Relaxed structures: P31c Si3N4(10-10) on P63/mmc WS2(0001)

2 cells of Si3N4(10-10) on 10 of WS2(0001), with [0001] along [1-100]; the film is strained by +2.2% and −2.3% in the plane and +0.0% along its normal. The learned potential PET-MAD placed the film on the substrate, for up to three pairs of terminations. DFT then relaxed up to 6 Å on each side of the interface, with the rest of the substrate held and the rest of the film rigid, and the same atoms of each slab alone.

The strained slab of P31c Si3N4(10-10) alone (96 N and 72 Si atoms), relaxed in r2SCAN+rVV10:
168
Lattice="0 5.4861 0 -15.837 0 0 0 0 32" pbc="T T F"
Si -14.945 0.004 6.549
Si -7.027 0.004 6.549
N -14.619 3.865 6.717
N -6.7 3.865 6.717
N -11.806 3.304 6.85
N -3.888 3.304 6.849
N -14.033 1.254 7.036
N -6.114 1.254 7.036
N -8.64 5.358 7.048
N -0.722 5.358 7.048
Si -13.306 2.865 7.223
Si -5.387 2.865 7.222
N -9.26 2.56 7.398
N -1.342 2.56 7.398
Si -8.197 3.775 7.668
Si -0.278 3.775 7.668
Si -10.858 2.852 8.123
Si -2.939 2.852 8.123
Si -9.136 1.067 8.188
Si -1.218 1.067 8.189
N -10.725 1.186 8.832
N -2.807 1.186 8.832
Si -14.127 1.112 8.851
Si -6.209 1.112 8.851
N -13.378 2.607 9.016
N -5.46 2.606 9.016
N -15.726 3.88 9.35
N -7.808 3.881 9.35
N -15.758 1.075 9.361
N -7.839 1.074 9.361
N -13.227 5.274 9.358
N -5.308 5.274 9.359
N -10.607 4.007 9.457
N -2.688 4.007 9.457
Si -11.533 5.47 9.766
Si -3.614 5.47 9.766
Si -14.087 3.874 9.889
Si -6.168 3.874 9.889
Si -9.163 3.865 10.41
Si -1.244 3.865 10.41
Si -8.137 1.099 11.045
Si -0.218 1.099 11.045
N -9.053 2.499 11.443
N -1.134 2.499 11.443
N -11.761 0.267 11.488
N -3.842 0.267 11.488
N -9.091 5.234 11.452
N -1.172 5.234 11.452
N -13.981 3.947 11.605
N -6.062 3.947 11.605
N -14.548 1.213 11.92
N -6.63 1.213 11.92
Si -13.354 5.471 12.179
Si -5.435 5.471 12.179
Si -10.401 5.471 12.54
Si -2.483 5.471 12.54
Si -14.358 2.729 12.756
Si -6.44 2.729 12.756
Si -9.396 2.727 13.119
Si -1.478 2.727 13.119
N -10.592 3.954 13.376
N -2.673 3.954 13.376
N -10.045 1.219 13.688
N -2.127 1.219 13.688
N -15.73 3.046 13.768
N -7.812 3.046 13.768
N -13.06 2.499 13.892
N -5.142 2.499 13.892
N -12.986 5.235 13.861
N -5.068 5.235 13.861
Si -12.067 3.839 14.292
Si -4.149 3.839 14.292
Si -13.118 1.1 14.901
Si -5.199 1.1 14.901
Si -10.12 1.091 15.414
Si -2.201 1.091 15.414
Si -15.521 2.71 15.452
Si -7.603 2.71 15.452
N -14.675 1.205 15.686
N -6.757 1.205 15.686
N -11.761 1.094 16.001
N -3.842 1.094 16.001
N -9.257 2.485 15.974
N -1.339 2.485 15.974
N -11.763 3.837 16.003
N -3.845 3.837 16.003
N -9.258 5.229 16.03
N -1.339 5.229 16.03
N -14.675 3.946 16.315
N -6.756 3.946 16.315
Si -15.519 5.452 16.546
Si -7.601 5.452 16.546
Si -10.121 3.833 16.587
Si -2.203 3.833 16.587
Si -13.119 3.842 17.103
Si -5.2 3.842 17.103
Si -12.066 1.094 17.711
Si -4.148 1.094 17.711
N -12.987 2.489 18.142
N -5.068 2.489 18.142
N -13.06 5.241 18.111
N -5.142 5.241 18.111
N -15.732 0.302 18.229
N -7.813 0.302 18.229
N -10.046 3.965 18.312
N -2.128 3.965 18.312
N -10.589 1.213 18.625
N -2.67 1.213 18.625
Si -9.394 5.471 18.884
Si -1.476 5.471 18.884
Si -14.36 5.471 19.244
Si -6.442 5.471 19.244
Si -10.399 2.729 19.461
Si -2.48 2.729 19.461
Si -13.355 2.727 19.824
Si -5.437 2.727 19.824
N -14.551 3.954 20.081
N -6.632 3.954 20.081
N -14.004 1.219 20.393
N -6.086 1.219 20.393
N -9.092 2.498 20.545
N -1.174 2.498 20.545
N -11.771 3.046 20.472
N -3.853 3.046 20.472
N -9.053 5.246 20.558
N -1.135 5.246 20.558
Si -8.136 3.848 20.955
Si -0.218 3.848 20.955
Si -9.166 1.129 21.583
Si -1.248 1.129 21.583
Si -14.098 1.141 22.106
Si -6.179 1.141 22.106
Si -11.541 2.745 22.205
Si -3.622 2.745 22.205
N -10.626 1.27 22.508
N -2.708 1.27 22.508
N -15.735 1.146 22.648
N -7.817 1.146 22.648
N -13.235 2.546 22.625
N -5.317 2.546 22.625
N -15.762 3.827 22.638
N -7.843 3.827 22.638
N -13.38 5.365 22.968
N -5.462 5.365 22.968
Si -14.128 3.877 23.135
N -10.731 3.938 23.146
Si -6.21 3.877 23.135
N -2.813 3.938 23.146
Si -9.148 3.821 23.803
Si -1.23 3.821 23.803
Si -10.87 0.124 23.853
Si -2.951 0.124 23.853
Si -8.212 1.044 24.327
Si -0.293 1.044 24.327
N -9.275 5.317 24.59
N -1.357 5.317 24.59
Si -13.314 0.144 24.769
Si -5.396 0.144 24.769
N -14.045 4.011 24.945
N -6.127 4.011 24.945
N -8.658 2.628 24.951
N -0.739 2.628 24.951
N -11.816 0.585 25.121
N -3.898 0.585 25.121
N -14.636 1.13 25.276
N -6.718 1.13 25.276
Si -14.963 2.761 25.443
Si -7.044 2.761 25.443

The interface (96 N, 80 S, 72 Si and 40 W atoms), relaxed in r2SCAN+rVV10:
288
Lattice="0 5.4861 0 -15.837 0 0 0 0 60.48" pbc="T T F"
S -14.252 0.913 7.83
S -11.085 0.913 7.83
S -7.917 0.913 7.83
S -4.75 0.913 7.83
S -1.582 0.913 7.83
S -12.668 3.656 7.83
S -9.501 3.656 7.83
S -6.334 3.656 7.83
S -3.166 3.656 7.83
S 0.001 3.656 7.83
W -12.67 1.827 9.392
W -9.503 1.827 9.392
W -6.335 1.827 9.392
W -3.168 1.827 9.392
W -0.001 1.827 9.392
W -14.254 4.57 9.392
W -11.086 4.57 9.392
W -7.919 4.57 9.392
W -4.752 4.57 9.392
W -1.584 4.57 9.392
S -14.253 0.914 10.954
S -11.086 0.914 10.954
S -7.918 0.914 10.954
S -4.751 0.914 10.954
S -1.584 0.914 10.954
S -12.669 3.657 10.954
S -9.502 3.657 10.954
S -6.335 3.657 10.954
S -3.167 3.657 10.954
S 0 3.657 10.954
S -12.67 1.829 14.007
S -9.502 1.829 14.007
S -6.335 1.829 14.007
S -3.167 1.829 14.007
S 0 1.829 14.007
S -14.253 4.572 14.007
S -11.086 4.572 14.007
S -7.918 4.572 14.007
S -4.751 4.572 14.007
S -1.584 4.572 14.007
W -14.253 0.914 15.569
W -11.086 0.914 15.569
W -7.918 0.914 15.569
W -4.751 0.914 15.569
W -1.584 0.914 15.569
W -12.67 3.657 15.569
W -9.502 3.657 15.569
W -6.335 3.657 15.569
W -3.167 3.657 15.569
W 0 3.657 15.569
S -12.67 1.829 17.131
S -9.502 1.829 17.131
S -6.335 1.829 17.131
S -3.167 1.829 17.131
S 0 1.829 17.131
S -14.253 4.572 17.131
S -11.086 4.572 17.131
S -7.918 4.572 17.131
S -4.751 4.572 17.131
S -1.584 4.572 17.131
S -14.253 0.914 20.217
S -11.086 0.914 20.217
S -7.918 0.914 20.217
S -4.751 0.914 20.217
S -1.584 0.914 20.217
S -12.67 3.657 20.217
S -9.502 3.657 20.217
S -6.335 3.657 20.217
S -3.167 3.657 20.217
S 0 3.657 20.217
W -12.67 1.829 21.779
W -9.502 1.829 21.779
W -6.335 1.829 21.779
W -3.167 1.829 21.779
W 0 1.829 21.779
W -14.253 4.572 21.779
W -11.086 4.572 21.779
W -7.918 4.572 21.779
W -4.751 4.572 21.779
W -1.584 4.572 21.779
S -14.253 0.914 23.34
S -11.086 0.914 23.34
S -7.918 0.914 23.34
S -4.751 0.914 23.34
S -1.584 0.914 23.34
S -12.67 3.657 23.34
S -9.502 3.657 23.34
S -6.335 3.657 23.34
S -3.167 3.657 23.34
S 0 3.657 23.34
S -15.818 1.821 26.376
S -12.66 1.823 26.428
S -9.511 1.825 26.43
S -6.354 1.817 26.381
S -3.169 1.822 26.35
S -14.235 4.56 26.411
S -11.086 4.562 26.436
S -7.936 4.562 26.413
S -4.762 4.553 26.363
S -1.574 4.554 26.36
W -4.744 0.9 27.914
W -1.588 0.905 27.909
W -6.33 3.646 27.95
W -3.168 3.648 27.922
W -0.004 3.647 27.947
W -14.26 0.903 27.967
W -11.085 0.904 27.996
W -7.916 0.904 27.973
W -12.671 3.648 27.999
W -9.502 3.65 27.998
S -12.687 1.806 29.546
S -6.296 1.806 29.49
S -3.163 1.816 29.482
S -0.038 1.811 29.493
S -14.278 4.565 29.541
S -7.892 4.564 29.536
S -4.738 4.57 29.492
S -1.599 4.577 29.479
S -9.491 1.816 29.562
S -11.086 4.566 29.561
N -14.7 2.312 32.273
N -7.018 2.615 32.312
N -11.966 3.229 32.441
N -1.441 3.661 32.471
N -4.255 3.37 32.624
N -9.316 4.542 32.876
Si -13.218 2.347 32.953
Si -5.52 2.485 33.023
Si -0.01 3.18 33.004
Si -7.95 3.613 33.166
Si -2.801 3.477 33.394
Si -10.724 3.511 33.474
Si -9.704 0.383 34.129
N -10.49 1.945 34.39
Si -1.824 0.685 34.492
N -13.272 1.563 34.527
N -5.522 1.585 34.531
N -2.729 2.064 34.562
N -2.759 4.791 34.593
N -15.556 3.242 34.74
N -10.893 4.755 34.677
N -7.718 3.3 34.837
N -0.23 0.507 35.012
N -8.216 0.494 35.051
Si -14.84 1.758 35.259
Si -7.077 1.765 35.306
Si -11.866 1.744 35.561
Si -4.135 1.789 35.592
Si -0.102 4.447 35.886
Si -8.053 4.518 35.971
Si -11.055 4.5 36.322
Si -3.117 4.509 36.256
N -12.154 3.204 36.535
N -4.294 3.277 36.498
N -11.665 0.551 36.824
N -3.778 0.552 36.794
N -9.444 4.208 36.923
N -1.509 4.226 36.892
N -14.554 1.947 36.957
N -6.657 1.98 36.981
N -14.654 4.688 37.029
N -6.748 4.729 37.069
Si -13.642 3.341 37.415
Si -5.755 3.385 37.427
Si -14.709 0.623 38.023
Si -6.798 0.656 38.047
Si -11.722 0.674 38.544
Si -3.803 0.674 38.544
Si -9.204 4.541 38.581
Si -1.286 4.541 38.581
N -8.358 0.56 38.816
N -0.44 0.56 38.816
N -13.363 0.671 39.131
N -5.444 0.671 39.131
N -13.365 3.414 39.133
N -5.446 3.414 39.133
N -10.859 4.766 39.104
N -2.94 4.766 39.104
N -10.859 2.022 39.16
N -2.941 2.022 39.16
N -8.358 3.305 39.445
N -0.439 3.305 39.445
Si -9.202 1.799 39.676
Si -1.284 1.799 39.676
Si -11.723 3.418 39.717
Si -3.804 3.418 39.717
Si -14.721 3.409 40.233
Si -6.802 3.409 40.233
Si -13.668 0.671 40.84
Si -5.749 0.671 40.84
N -14.662 2.01 41.241
N -6.744 2.01 41.241
N -14.588 4.762 41.272
N -6.67 4.762 41.272
N -9.415 1.463 41.359
N -1.496 1.463 41.359
N -11.648 3.286 41.442
N -3.729 3.286 41.442
N -12.19 0.552 41.754
N -4.272 0.552 41.754
Si -10.996 1.78 42.013
Si -3.077 1.78 42.013
Si -8.043 1.78 42.374
Si -0.125 1.78 42.374
Si -12 4.522 42.591
Si -4.082 4.522 42.591
Si -14.957 4.524 42.953
Si -7.038 4.524 42.953
N -8.234 3.297 43.211
N -0.316 3.297 43.211
N -15.606 0.546 43.523
N -7.687 0.546 43.523
N -13.373 4.205 43.602
N -5.454 4.205 43.602
N -10.628 2.016 43.696
N -2.71 2.016 43.696
N -10.703 4.752 43.727
N -2.784 4.752 43.727
Si -9.71 3.412 44.127
Si -1.791 3.412 44.127
Si -10.76 0.665 44.736
Si -2.842 0.665 44.736
Si -15.681 0.674 45.249
Si -7.762 0.674 45.249
Si -13.164 4.541 45.286
Si -5.245 4.541 45.286
N -12.318 0.56 45.52
N -4.399 0.56 45.52
N -9.403 0.671 45.835
N -1.485 0.671 45.835
N -9.405 3.414 45.837
N -1.487 3.414 45.837
N -14.818 4.766 45.809
N -6.9 4.766 45.809
N -14.818 2.022 45.864
N -6.9 2.022 45.864
N -12.317 3.305 46.15
N -4.399 3.305 46.15
Si -13.161 1.799 46.381
Si -5.243 1.799 46.381
Si -15.682 3.418 46.422
Si -7.763 3.418 46.422
Si -10.761 3.409 46.938
Si -2.843 3.409 46.938
Si -9.686 0.618 47.55
Si -1.768 0.618 47.55
N -10.691 1.974 47.901
N -2.772 1.974 47.901
N -13.402 1.483 48.046
N -5.483 1.483 48.046
N -10.616 4.72 48.005
N -2.697 4.72 48.005
N -15.651 3.299 48.159
N -7.732 3.299 48.159
N -8.205 0.47 48.44
N -0.286 0.47 48.44
Si -15.019 1.765 48.649
Si -7.101 1.765 48.649
Si -11.997 1.774 49.001
Si -4.079 1.774 49.001
Si -7.962 4.498 49.438
Si -0.044 4.498 49.438
Si -10.985 4.517 49.691
Si -3.067 4.517 49.691
N -12.151 3.242 49.935
N -4.233 3.242 49.935
N -11.669 0.556 50.139
N -3.75 0.556 50.139
N -14.836 2.007 50.29
N -6.917 2.007 50.29
N -9.412 4.387 50.477
N -1.494 4.387 50.477
N -14.487 4.681 50.607
N -6.569 4.681 50.607
Si -13.662 3.13 50.828
Si -5.743 3.13 50.828
Si -14.696 0.776 51.511
Si -6.778 0.776 51.511
Si -11.88 0.894 51.803
Si -3.961 0.894 51.803
Si -9.385 5.265 52.011
Si -1.466 5.265 52.011
N -13.27 1.792 52.108
N -5.352 1.792 52.108
N -8.064 0.564 52.512
N -0.146 0.564 52.512
N -10.882 0.009 52.707
N -2.964 0.009 52.707

The strained slab of P31c Si3N4(10-10) alone (96 N and 72 Si atoms), relaxed in r2SCAN+rVV10:
168
Lattice="0 5.4861 0 -15.837 0 0 0 0 33.6" pbc="T T F"
N -14.826 2.755 6.57
N -6.908 2.755 6.57
N -12.006 3.268 6.756
N -4.088 3.268 6.756
N -9.32 4.511 7.187
N -1.401 4.511 7.188
Si -13.339 2.525 7.275
Si -5.42 2.525 7.275
Si -7.921 3.622 7.475
Si -0.002 3.622 7.475
Si -10.739 3.497 7.78
Si -2.82 3.497 7.781
Si -9.707 0.363 8.447
Si -1.788 0.363 8.447
N -10.53 1.916 8.681
N -2.611 1.916 8.681
N -13.378 1.638 8.798
N -5.459 1.638 8.798
N -10.896 4.736 8.991
N -2.978 4.736 8.991
N -15.638 3.267 9.136
N -7.719 3.267 9.136
N -8.186 0.471 9.332
N -0.267 0.47 9.332
Si -14.948 1.747 9.594
Si -7.029 1.747 9.594
Si -11.93 1.736 9.843
Si -4.011 1.736 9.843
Si -8.046 4.492 10.277
Si -0.127 4.492 10.277
Si -11.069 4.492 10.637
Si -3.15 4.492 10.637
N -12.175 3.195 10.836
N -4.257 3.195 10.836
N -11.701 0.545 11.125
N -3.782 0.545 11.125
N -9.448 4.218 11.234
N -1.53 4.218 11.234
N -14.574 1.943 11.277
N -6.655 1.943 11.277
N -14.658 4.69 11.38
N -6.739 4.69 11.38
Si -13.654 3.333 11.734
Si -5.736 3.333 11.734
Si -14.715 0.628 12.355
Si -6.797 0.628 12.355
Si -11.726 0.672 12.863
Si -3.808 0.672 12.863
Si -9.209 4.538 12.9
Si -1.291 4.538 12.9
N -8.363 0.558 13.134
N -0.445 0.558 13.134
N -13.367 0.669 13.45
N -5.449 0.669 13.45
N -10.864 4.764 13.423
N -2.945 4.764 13.423
N -10.864 2.02 13.479
N -2.946 2.02 13.479
N -13.369 3.412 13.451
N -5.451 3.412 13.451
N -8.363 3.303 13.764
N -0.444 3.303 13.764
Si -9.207 1.797 13.995
Si -1.289 1.797 13.995
Si -11.728 3.416 14.036
Si -3.809 3.416 14.036
Si -14.725 3.407 14.552
Si -6.807 3.407 14.552
Si -13.673 0.669 15.159
Si -5.754 0.669 15.159
N -14.667 2.008 15.56
N -6.748 2.008 15.56
N -14.593 4.76 15.591
N -6.675 4.76 15.591
N -9.42 1.461 15.678
N -1.501 1.461 15.678
N -11.653 3.284 15.761
N -3.734 3.284 15.761
N -12.195 0.55 16.073
N -4.277 0.55 16.073
Si -11.001 1.778 16.332
Si -3.082 1.778 16.332
Si -8.048 1.778 16.693
Si -0.13 1.778 16.693
Si -12.005 4.52 16.909
Si -4.087 4.52 16.909
Si -14.962 4.522 17.272
Si -7.043 4.522 17.272
N -8.239 3.295 17.529
N -0.32 3.295 17.529
N -15.611 0.544 17.842
N -7.692 0.544 17.842
N -13.378 4.203 17.921
N -5.459 4.203 17.921
N -10.633 2.014 18.014
N -2.715 2.014 18.014
N -10.707 4.75 18.046
N -2.789 4.75 18.046
Si -9.714 3.41 18.446
Si -1.796 3.41 18.446
Si -10.765 0.663 19.054
Si -2.847 0.663 19.054
Si -15.686 0.672 19.567
Si -7.767 0.672 19.567
Si -13.168 4.538 19.605
Si -5.25 4.538 19.605
N -12.323 0.558 19.839
N -4.404 0.558 19.839
N -14.823 4.764 20.127
N -6.905 4.764 20.127
N -9.408 0.669 20.154
N -1.49 0.669 20.154
N -14.823 2.02 20.183
N -6.905 2.02 20.183
N -9.41 3.412 20.156
N -1.492 3.412 20.156
N -12.322 3.303 20.468
N -4.404 3.303 20.468
Si -13.166 1.797 20.7
Si -5.248 1.797 20.7
Si -15.687 3.416 20.74
Si -7.768 3.416 20.74
Si -10.766 3.407 21.256
Si -2.848 3.407 21.256
Si -9.691 0.616 21.869
Si -1.772 0.616 21.869
N -10.695 1.972 22.22
N -2.777 1.972 22.22
N -10.621 4.718 22.324
N -2.702 4.718 22.324
N -13.407 1.481 22.365
N -5.488 1.481 22.365
N -15.656 3.296 22.478
N -7.737 3.296 22.478
N -8.21 0.468 22.759
N -0.291 0.468 22.759
Si -15.024 1.763 22.968
Si -7.105 1.763 22.968
Si -12.002 1.772 23.32
Si -4.083 1.772 23.32
Si -7.967 4.496 23.757
Si -0.049 4.496 23.757
Si -10.99 4.515 24.01
Si -3.072 4.515 24.01
N -12.156 3.24 24.253
N -4.238 3.24 24.253
N -11.674 0.554 24.458
N -3.755 0.554 24.458
N -14.841 2.005 24.609
N -6.922 2.005 24.609
N -9.417 4.385 24.796
N -1.499 4.385 24.796
N -14.492 4.679 24.925
N -6.574 4.679 24.925
Si -13.667 3.128 25.147
Si -5.748 3.128 25.147
Si -14.701 0.774 25.83
Si -6.782 0.774 25.83
Si -11.885 0.892 26.122
Si -3.966 0.892 26.122
Si -9.39 5.263 26.33
Si -1.471 5.263 26.33
N -13.275 1.79 26.427
N -5.357 1.79 26.427
N -8.069 0.562 26.831
N -0.151 0.562 26.831
N -10.887 0.007 27.026
N -2.969 0.007 27.026
